Relaxed structures: Pnma LaInO3(100) on Pm-3m BaSnO3(110)

1 cell of LaInO3(100) on 2 of BaSnO3(110), with [001] along [1-10]; the film is strained by +1.9% and +0.2% in the plane and −1.1% along its normal. The learned potential PET-MAD placed the film on the substrate, for up to three pairs of terminations. DFT then relaxed up to 6 Å on each side of the interface, with the rest of the substrate held and the rest of the film rigid, and the same atoms of each slab alone.

The interface (14 Ba, 14 In, 14 La, 84 O and 14 Sn atoms), relaxed in r2SCAN+rVV10:
140
Lattice="0 5.8312 0 -8.2465 0 0 0 0 53.76" pbc="T T F"
O -6.184 4.471 6.874
O -2.061 4.471 6.874
Ba -8.245 5.684 7.882
Ba -4.122 5.684 7.882
O -8.245 2.621 8.026
O -4.122 2.621 8.026
Sn -6.183 2.974 8.123
Sn -2.06 2.974 8.123
O -6.185 1.304 9.322
O -2.061 1.304 9.322
O -6.188 4.23 9.694
O -2.065 4.23 9.694
O -4.124 0.017 10.953
O -0.001 0.017 10.953
Ba -4.126 2.889 11.004
Ba -0.003 2.889 11.004
Sn -6.185 5.826 10.957
Sn -2.062 5.826 10.957
O -6.185 1.458 12.426
O -2.062 1.458 12.426
O -6.185 4.373 12.426
O -2.062 4.373 12.426
Ba -4.123 0 13.884
Ba 0 0 13.884
Sn -6.185 2.916 13.884
O -4.123 2.916 13.884
Sn -2.062 2.916 13.884
O 0 2.916 13.884
O -6.185 1.458 15.342
O -2.062 1.458 15.342
O -6.185 4.373 15.342
O -2.062 4.373 15.342
Sn -6.185 0 16.799
O -4.123 0 16.799
Sn -2.062 0 16.799
O 0 0 16.799
Ba -4.123 2.916 16.799
Ba 0 2.916 16.799
O -6.185 1.458 18.257
O -2.062 1.458 18.257
O -6.185 4.373 18.257
O -2.062 4.373 18.257
Ba -4.123 0 19.715
Ba 0 0 19.715
Sn -6.185 2.916 19.715
O -4.123 2.916 19.715
Sn -2.062 2.916 19.715
O 0 2.916 19.715
O -6.185 1.458 21.173
O -2.062 1.458 21.173
O -6.185 4.373 21.173
O -2.062 4.373 21.173
O 0 0.066 22.624
Ba -4.124 2.921 22.626
Ba 0 2.912 22.618
Sn -6.178 5.829 22.63
O -4.123 5.786 22.619
Sn -2.068 5.83 22.63
O -6.266 4.333 24.031
O -1.979 4.334 24.032
O -6.085 1.42 24.136
O -2.16 1.421 24.135
Sn -6.165 2.927 25.544
Sn -2.08 2.927 25.543
Ba -0.001 5.819 25.477
Ba -4.123 0.01 25.595
O 0.001 2.653 25.596
O -4.123 3.144 25.556
O -6.53 4.404 26.882
O -1.716 4.401 26.884
O -5.9 1.686 27.18
O -2.345 1.683 27.178
La -8.245 2.948 28.247
O -4.122 5.172 28.345
In -6.158 5.787 28.466
In -2.087 5.787 28.466
O 0.001 0.565 28.618
La -4.121 2.85 28.614
O -6.717 4.094 29.685
O -1.526 4.096 29.686
O -5.678 1.198 30.144
O -2.572 1.203 30.14
O -4.122 3.562 31.048
La -8.243 5.712 31.086
In -6.169 2.897 31.372
In -2.075 2.897 31.372
La -4.122 0.054 31.6
O 0.001 2.227 31.594
O -6.68 4.645 32.543
O -1.568 4.646 32.543
O -5.684 1.733 33.118
O -2.551 1.727 33.119
La 0 2.968 33.997
O -4.127 5.144 34.021
In -6.181 5.802 34.289
In -2.058 5.803 34.289
O -8.237 0.629 34.557
La -4.116 2.807 34.578
O -6.676 4.037 35.458
O -1.567 4.042 35.456
O -5.691 1.127 36.059
O -2.556 1.122 36.057
La -8.238 5.72 36.939
O -4.115 3.545 36.958
In -6.182 2.885 37.227
In -2.058 2.886 37.226
La -4.122 0.053 37.516
O -0.004 2.225 37.494
O -6.677 4.641 38.398
O -1.559 4.649 38.399
O -5.684 1.733 38.995
O -2.551 1.727 38.997
La 0 2.968 39.874
O -4.127 5.144 39.898
In -6.181 5.802 40.167
In -2.058 5.803 40.167
O -8.237 0.629 40.434
La -4.116 2.807 40.455
O -6.676 4.037 41.335
O -1.567 4.042 41.333
O -5.691 1.127 41.936
O -2.556 1.122 41.934
La -8.243 5.723 42.78
O -4.122 3.486 42.995
In -6.21 2.859 43.127
In -2.036 2.86 43.129
La -4.122 0.088 43.441
O -0.001 2.221 43.414
O -6.626 4.691 44.15
O -1.622 4.697 44.143
O -5.711 1.663 44.931
O -2.539 1.661 44.925
La -8.242 2.93 45.879
O -4.123 5.37 45.856
In -6.298 5.697 45.989
In -1.947 5.697 45.985
La -4.123 3.061 46.185
O 0 0.63 46.32
O -6.325 3.821 46.903
O -1.92 3.818 46.894

The strained slab of Pnma LaInO3(100) alone (14 In, 14 La and 42 O atoms), relaxed in r2SCAN+rVV10:
70
Lattice="0 5.8312 0 -8.2465 0 0 0 0 33.6" pbc="T T F"
O -6.039 1.94 7.141
O -2.2 1.94 7.139
O -4.12 5.132 7.692
La -8.242 2.706 7.859
In -6.071 0.057 8.041
In -2.168 0.057 8.04
O -8.243 0.363 8.142
La -4.119 2.833 8.14
O -6.653 4.093 9.104
O -1.587 4.093 9.103
O -5.754 1.048 9.882
O -2.49 1.05 9.88
O -4.12 3.531 10.601
La -8.243 5.67 10.602
In -6.156 2.89 10.896
In -2.084 2.89 10.895
O -8.243 2.255 10.996
La -4.12 0.026 11.239
O -6.694 4.598 12.11
O -1.551 4.597 12.111
O -5.682 1.729 12.682
O -2.549 1.722 12.684
La -8.245 2.963 13.561
O -4.125 5.139 13.586
In -6.179 5.797 13.854
In -2.056 5.798 13.854
O -8.235 0.625 14.122
La -4.114 2.802 14.142
O -6.674 4.032 15.023
O -1.565 4.037 15.021
O -5.689 1.122 15.623
O -2.553 1.117 15.622
O -4.112 3.54 16.523
La -8.236 5.715 16.504
In -6.18 2.88 16.791
In -2.056 2.882 16.791
La -4.12 0.048 17.081
O -0.002 2.22 17.059
O -6.675 4.636 17.962
O -1.557 4.644 17.964
O -5.682 1.729 18.56
O -2.549 1.722 18.561
La -8.245 2.963 19.439
O -4.125 5.139 19.463
In -6.179 5.797 19.731
In -2.056 5.798 19.731
O -8.235 0.625 19.999
La -4.114 2.802 20.019
O -6.674 4.032 20.9
O -1.565 4.037 20.898
O -5.689 1.122 21.501
O -2.553 1.117 21.499
La -8.241 5.718 22.345
O -4.12 3.481 22.559
In -6.208 2.854 22.691
In -2.034 2.855 22.693
La -4.12 0.083 23.006
O -8.245 2.216 22.979
O -6.624 4.686 23.715
O -1.619 4.692 23.708
O -5.709 1.659 24.495
O -2.537 1.656 24.49
La -8.239 2.925 25.444
O -4.121 5.365 25.421
In -1.945 5.692 25.55
In -6.296 5.692 25.553
La -4.12 3.056 25.75
O -8.244 0.625 25.885
O -6.323 3.816 26.468
O -1.918 3.813 26.459
